Relaxed surfaces of Rh6Sn5Bi (P31m)

Miller indices refer to the conventional cell with roughly a = 5.7 Å, c = 8.5 Å. A slab's termination, or an adsorbate's site, needn't be the most stable one. Unless it was free, the lattice is the bulk crystal's, which may come from another functional.

A (0001) slab (2 Bi, 12 Rh and 10 Sn atoms), relaxed in r2SCAN with the first 12 atoms held:
24
Lattice="5.6621 0 0 -2.831 4.9035 0 0 0 29.864" pbc="T T F"
Rh 2.68 0 12.057
Rh -1.34 2.321 12.057
Rh 1.491 2.583 12.057
Sn 0 0 12.379
Sn 2.831 1.635 14.159
Sn 0 3.269 14.159
Bi 0 0 15.705
Rh 2.712 0 16.295
Rh -1.356 2.349 16.295
Rh 1.475 2.555 16.295
Sn 2.831 1.635 18.418
Sn 0 3.269 18.418
Bi 0 0 7.402
Rh 2.707 0 7.905
Rh -1.354 2.345 7.905
Rh 1.477 2.559 7.905
Sn 2.831 1.635 9.923
Sn 0 3.269 9.923
Rh 2.609 0 20.54
Rh -1.305 2.26 20.54
Rh 1.526 2.644 20.54
Sn 0 0 20.582
Sn 2.831 1.635 22.702
Sn 0 3.269 22.702

A (0001) slab (4 Bi, 24 Rh and 20 Sn atoms), relaxed in r2SCAN with the first 28 atoms held:
48
Lattice="5.6621 0 0 0 9.807 0 0 0 31.41" pbc="T T F"
Sn 2.831 1.635 11.489
Sn 0 3.269 11.489
Sn 0 6.538 11.489
Sn 2.831 8.173 11.489
Rh 2.68 0 13.603
Rh 4.322 2.321 13.603
Rh 1.491 2.583 13.603
Rh 5.511 4.904 13.603
Rh 1.491 7.224 13.603
Rh 4.322 7.486 13.603
Sn 0 0 13.925
Sn 2.831 4.904 13.925
Sn 2.831 1.635 15.705
Sn 0 3.269 15.705
Sn 0 6.538 15.705
Sn 2.831 8.173 15.705
Bi 0 0 17.251
Bi 2.831 4.904 17.251
Rh 2.712 0 17.841
Rh 4.306 2.349 17.841
Rh 1.475 2.555 17.841
Rh 5.543 4.904 17.841
Rh 1.475 7.252 17.841
Rh 4.306 7.458 17.841
Sn 2.831 1.635 19.964
Sn 0 3.269 19.964
Sn 0 6.538 19.964
Sn 2.831 8.173 19.964
Sn 5.658 6.49 7.286
Sn 2.827 8.22 7.286
Bi 0.016 0.186 8.937
Bi 2.847 4.717 8.937
Rh 5.488 4.907 9.396
Rh 1.641 7.068 9.382
Rh 4.472 7.643 9.382
Rh 2.657 9.803 9.396
Rh 4.243 2.376 9.46
Rh 1.412 2.528 9.46
Rh 1.414 7.281 21.979
Rh 4.245 7.43 21.979
Rh 4.455 2.185 22.067
Rh 1.624 2.719 22.067
Rh 5.494 4.914 22.056
Rh 2.663 9.796 22.056
Sn 2.842 5.057 22.21
Sn 0.011 9.653 22.21
Sn 2.843 1.584 24.132
Sn 0.012 3.32 24.132

A (10-11) slab (3 Bi, 18 Rh and 15 Sn atoms), relaxed in r2SCAN with the first 12 atoms held:
36
Lattice="5.6621 0 0 2.831 9.7913 0 0 0 25.7781" pbc="T T F"
Sn 2.831 3.227 11.474
Rh 7.137 5.536 11.747
Rh 2.68 0.589 11.836
Rh 4.306 5.433 11.926
Sn 5.662 0.867 11.998
Sn 5.662 7.732 12.192
Sn 2.831 6.913 13.607
Bi 5.662 3.746 13.663
Rh 7.153 9.218 13.845
Rh 2.712 4.257 13.959
Rh 4.322 9.087 14.072
Sn 2.831 1.59 14.304
Sn 5.651 5.786 7.122
Rh 5.573 3.199 7.651
Sn 5.632 0.445 7.815
Rh 4.167 7.926 7.772
Rh 7.119 7.894 7.828
Sn 2.822 3.256 7.882
Sn 5.634 9.381 9.346
Bi 2.811 6.164 9.394
Rh 1.413 1.827 9.658
Rh 5.55 6.695 9.734
Rh 4.28 1.762 9.778
Sn 5.652 4.05 10.068
Sn 5.656 0.772 15.714
Rh 4.281 3.058 16.044
Rh 2.717 7.948 16.058
Rh 1.442 2.985 16.164
Sn 5.666 8.316 16.234
Sn 2.807 5.259 16.46
Bi 2.816 1.344 17.93
Rh 4.331 6.775 17.923
Sn 5.642 4.406 17.959
Rh 6.963 6.744 17.991
Rh 5.599 1.651 18.141
Sn 2.83 8.826 18.638

A (10-10) slab (3 Bi, 18 Rh and 15 Sn atoms), relaxed in r2SCAN with the first 12 atoms held:
36
Lattice="5.6621 0 0 0 8.475 0 0 0 27.536" pbc="T T F"
Sn 0 4.24 12.134
Sn 0 8.456 12.134
Rh 1.475 2.117 12.848
Rh 1.491 6.354 12.82
Rh 4.306 2.117 13.054
Rh 4.322 6.354 13.082
Sn 2.831 4.24 13.768
Sn 2.831 8.456 13.768
Bi 0 1.527 15.403
Rh 2.712 2.117 15.403
Rh 2.68 6.354 15.403
Sn 0 6.676 15.403
Sn 2.794 8.454 7.306
Sn 2.793 4.217 7.524
Rh 4.189 2.095 8.084
Rh 1.443 2.088 8.17
Rh 1.464 6.354 8.241
Rh 4.149 6.35 8.162
Sn 5.628 8.452 8.739
Sn 5.625 4.226 8.85
Bi 2.833 1.492 10.529
Rh 5.57 2.094 10.485
Rh 5.556 6.365 10.499
Sn 2.844 6.723 10.553
Sn 2.821 4.234 17
Sn 2.808 8.463 17.098
Rh 4.3 2.081 17.749
Rh 4.279 6.376 17.742
Rh 1.414 6.365 17.897
Rh 1.479 2.108 17.975
Sn 5.643 4.228 18.558
Sn 5.635 8.459 18.924
Sn 2.817 6.006 20.134
Rh 5.507 2.242 20.242
Rh 5.523 6.203 20.24
Bi 2.788 2.487 20.342

A (20-21) slab (5 Bi, 30 Rh and 25 Sn atoms), relaxed in r2SCAN with the first 21 atoms held:
60
Lattice="5.6621 0 0 2.831 17.6451 0 0 0 26.431" pbc="T T F"
Sn 2.831 5.051 11.047
Rh 7.153 13.527 11.083
Sn 5.662 11.306 11.155
Sn 5.662 2.256 11.94
Rh 1.475 0.018 12.037
Bi 2.831 8.246 11.972
Rh 5.543 8.812 12.135
Rh 7.137 17.606 12.234
Sn 5.662 15.356 12.327
Sn 5.662 6.306 13.112
Rh 1.491 4.096 13.187
Rh 5.511 12.883 13.313
Rh 4.322 4.024 13.439
Sn 2.831 13.192 13.402
Sn 2.831 1.802 13.51
Sn 5.662 10.398 14.296
Bi 2.831 16.387 14.327
Rh 1.475 8.16 14.392
Rh 5.543 16.954 14.491
Rh 4.306 8.102 14.59
Sn 2.831 5.852 14.682
Sn 2.792 3.511 7.395
Sn 2.816 16.705 7.487
Rh 4.19 1.297 7.601
Rh 1.424 1.28 7.661
Sn 2.8 7.656 8.502
Rh 1.456 5.37 8.748
Rh 4.155 5.382 8.677
Rh 2.744 14.359 8.652
Sn 5.626 3.155 8.757
Sn 5.675 14.497 8.832
Sn 2.815 11.772 9.542
Bi 2.819 0.024 9.596
Rh 5.56 0.646 9.812
Sn 5.631 7.283 9.815
Rh 4.19 9.516 9.828
Rh 7.124 9.479 9.917
Sn 2.83 15.816 10.769
Rh 5.553 4.766 10.936
Rh 4.285 13.57 10.904
Sn 5.653 14.445 15.507
Rh 2.719 3.402 15.635
Rh 7.119 12.222 15.561
Sn 5.676 3.817 15.715
Rh 4.24 12.173 15.702
Sn 2.817 9.865 15.999
Sn 2.804 0.892 16.658
Bi 5.649 6.958 16.706
Rh 7.146 16.323 16.74
Rh 2.755 7.267 16.827
Rh 4.304 16.25 16.961
Sn 2.809 13.983 17.148
Rh 4.336 2.717 17.712
Rh 1.302 2.708 17.796
Sn 2.837 4.861 17.947
Sn 5.657 11.714 17.895
Rh 2.696 11.545 17.973
Sn 5.641 0.462 18.342
Bi 5.64 15.368 19.138
Rh 2.686 15.634 19.145

A (11-22) slab (5 Bi, 30 Rh and 25 Sn atoms), relaxed in r2SCAN with the first 24 atoms held:
60
Lattice="9.807 0 0 0 10.1924 0 0 0 25.3831" pbc="T T F"
Rh 4.904 8.345 10.638
Sn 0 8.697 10.585
Rh 0 3.267 10.664
Bi 4.904 2.843 11.091
Sn 1.635 1.557 11.95
Sn 8.173 1.557 11.95
Sn 3.269 6.671 11.938
Sn 6.538 6.671 11.938
Rh 2.349 4.153 11.99
Rh 7.458 4.153 11.99
Rh 2.583 9.257 12.003
Rh 7.224 9.257 12.003
Sn 4.904 0.077 12.939
Rh 4.904 4.84 13.018
Rh 0 9.918 12.992
Bi 0 4.415 13.445
Sn 3.269 3.13 14.304
Sn 6.538 3.13 14.304
Rh 2.555 5.725 14.344
Rh 7.252 5.725 14.344
Sn 1.635 8.244 14.292
Sn 8.173 8.244 14.292
Rh 2.321 0.638 14.358
Rh 7.486 0.638 14.358
Sn 1.744 8.556 7.134
Sn 8.063 8.556 7.134
Sn 3.237 3.502 7.202
Sn 6.57 3.502 7.202
Rh 2.302 0.938 7.407
Rh 7.505 0.938 7.407
Rh 2.704 6.066 7.44
Rh 7.103 6.066 7.44
Rh 4.904 1.826 8.362
Sn 4.904 6.912 8.449
Rh 0 6.989 8.426
Bi 0 1.289 8.713
Sn 1.595 5.104 9.567
Sn 8.212 5.104 9.567
Sn 3.317 10.175 9.553
Sn 6.49 10.175 9.553
Rh 2.558 2.601 9.651
Rh 7.249 2.601 9.651
Rh 2.332 7.705 9.659
Rh 7.475 7.705 9.659
Sn 0 1.709 15.132
Rh 4.904 1.287 15.318
Rh 0 6.366 15.351
Bi 4.904 6.044 15.803
Rh 2.514 2.254 16.647
Rh 7.293 2.254 16.647
Rh 2.315 7.369 16.654
Rh 7.492 7.369 16.654
Sn 3.183 9.87 16.719
Sn 6.624 9.87 16.719
Sn 1.694 4.775 16.81
Sn 8.113 4.775 16.81
Rh 0 2.913 17.414
Sn 4.904 3.046 17.396
Rh 4.904 8.107 17.415
Bi 0 7.662 17.842

A (2-1-12) slab (5 Bi, 30 Rh and 25 Sn atoms), relaxed in r2SCAN with the first 23 atoms held:
60
Lattice="9.807 0 0 0 10.1924 0 0 0 25.2412" pbc="T T F"
Rh 4.904 2.222 10.645
Rh 0 7.301 10.672
Sn 0 2.406 10.949
Sn 3.269 3.886 11.938
Sn 6.538 3.886 11.938
Sn 1.635 9 11.95
Sn 8.173 9 11.95
Rh 2.583 1.31 12.01
Rh 7.224 1.31 12.01
Rh 2.349 6.415 11.997
Rh 7.458 6.415 11.997
Bi 0 5.172 12.797
Rh 0 0.649 12.999
Rh 4.904 5.728 13.026
Sn 4.904 0.833 13.303
Sn 1.635 2.313 14.292
Sn 8.173 2.313 14.292
Sn 3.269 7.427 14.304
Sn 6.538 7.427 14.304
Rh 2.555 4.843 14.351
Rh 7.252 4.843 14.351
Rh 2.321 9.93 14.364
Rh 7.486 9.93 14.364
Sn 3.223 7.086 7.111
Sn 6.584 7.086 7.111
Sn 1.699 1.984 7.197
Sn 8.108 1.984 7.197
Rh 2.694 4.516 7.428
Rh 7.113 4.516 7.428
Rh 2.278 9.62 7.437
Rh 7.529 9.62 7.437
Bi 0 8.661 8.29
Rh 0 3.591 8.436
Rh 4.904 8.73 8.379
Sn 4.904 3.952 8.654
Sn 1.595 5.462 9.538
Sn 8.212 5.462 9.538
Sn 3.315 0.364 9.601
Sn 6.492 0.364 9.601
Rh 2.348 2.864 9.662
Rh 7.459 2.864 9.662
Rh 2.566 7.961 9.653
Rh 7.241 7.961 9.653
Bi 4.904 6.739 10.423
Bi 4.904 3.539 15.028
Rh 4.904 9.309 15.313
Rh 0 4.121 15.385
Sn 0 9.5 15.612
Rh 2.386 3.217 16.65
Rh 7.421 3.217 16.65
Sn 1.682 5.809 16.703
Sn 8.125 5.809 16.703
Rh 2.539 8.322 16.659
Rh 7.268 8.322 16.659
Sn 3.205 0.683 16.801
Sn 6.602 0.683 16.801
Rh 0 7.642 17.414
Bi 0 2.182 17.454
Rh 4.904 2.525 17.452
Sn 4.904 7.922 17.631
